Relaxed structures: Im-3m V(100) on Fm-3m Rh(100)

4 cells of V(100) on 5 of Rh(100), with [010] along [01-3]; the film is strained by +0.7% and +0.7% in the plane and −0.7% along its normal. The learned potential PET-MAD placed the film on the substrate, for up to three pairs of terminations. DFT then relaxed up to 6 Å on each side of the interface, with the rest of the substrate held and the rest of the film rigid, and the same atoms of each slab alone.

The interface (Rh35V32), relaxed in r2SCAN+rVV10:
67
Lattice="2.6831 5.3662 0 -5.3662 2.6831 0 0 0 38.4" pbc="T T F"
Rh -5.361 2.68 7.532
Rh -2.678 2.68 7.532
Rh 0.005 2.68 7.532
Rh -2.678 5.363 7.532
Rh 0.005 5.363 7.532
Rh -1.34 1.339 9.34
Rh -4.023 4.022 9.34
Rh -1.34 4.022 9.34
Rh 1.343 4.022 9.34
Rh -1.34 6.706 9.34
Rh -5.366 2.683 11.233
Rh -2.683 2.683 11.233
Rh 0.001 2.683 11.233
Rh -2.683 5.366 11.233
Rh 0.001 5.366 11.233
Rh -1.342 1.342 13.128
Rh -4.025 4.025 13.128
Rh -1.342 4.025 13.128
Rh 1.342 4.025 13.128
Rh -1.342 6.708 13.128
Rh 0 0 15.044
Rh -2.679 2.711 15.01
Rh -0.028 2.687 15.01
Rh -0.004 5.339 15.01
Rh -2.655 5.362 15.01
Rh -1.412 1.39 16.856
Rh 1.294 3.954 16.857
Rh -3.976 4.095 16.856
Rh -1.271 6.66 16.857
Rh -1.342 4.025 17.043
Rh -0.001 0.001 18.367
Rh -0.714 2.241 19.284
Rh -3.128 3.397 19.284
Rh 0.441 4.656 19.283
Rh -1.973 5.811 19.284
V -2.685 1.343 20.605
V 1.339 2.685 20.605
V -0.002 0.002 20.677
V -1.343 4.026 20.849
V -0.668 2.012 22.197
V -3.358 3.351 22.197
V 0.671 4.702 22.196
V -2.018 6.041 22.197
V 0.001 0.004 23.597
V -2.682 1.345 23.628
V 1.342 2.687 23.628
V -1.341 4.029 23.679
V -0.666 2.019 25.122
V -3.351 3.361 25.122
V 0.675 4.704 25.123
V -2.009 6.045 25.123
V -2.677 1.351 26.576
V -5.361 2.693 26.576
V -1.336 4.034 26.576
V -4.019 5.376 26.576
V -0.665 2.02 28.092
V -3.348 3.362 28.092
V 0.676 4.703 28.092
V -2.007 6.045 28.092
V -2.678 1.346 29.583
V -5.361 2.687 29.583
V -1.336 4.029 29.583
V -4.02 5.37 29.583
V -0.667 2.012 30.902
V -3.35 3.353 30.902
V 0.675 4.695 30.902
V -2.008 6.036 30.902

The strained slab of Im-3m V(100) alone (V32), relaxed in r2SCAN+rVV10:
32
Lattice="2.6831 5.3662 0 -5.3662 2.6831 0 0 0 24" pbc="T T F"
V -2.679 1.347 7.008
V -5.363 2.688 7.008
V -1.338 4.03 7.008
V -4.021 5.371 7.008
V -0.666 2.02 8.276
V -3.35 3.362 8.276
V 0.675 4.703 8.276
V -2.008 6.045 8.276
V 0.005 0.01 9.76
V -2.678 1.352 9.76
V 1.347 2.693 9.76
V -1.336 4.035 9.76
V -0.665 2.025 11.274
V -3.348 3.366 11.274
V 0.677 4.708 11.274
V -2.006 6.049 11.274
V 0.007 0.013 12.714
V -2.676 1.355 12.714
V 1.348 2.696 12.714
V -1.335 4.038 12.714
V -0.664 2.023 14.23
V -3.347 3.365 14.23
V 0.677 4.707 14.23
V -2.006 6.048 14.23
V -2.677 1.349 15.721
V -5.36 2.69 15.721
V -1.335 4.032 15.721
V -4.019 5.373 15.721
V -0.666 2.015 17.041
V -3.349 3.356 17.041
V 0.676 4.698 17.041
V -2.007 6.039 17.041
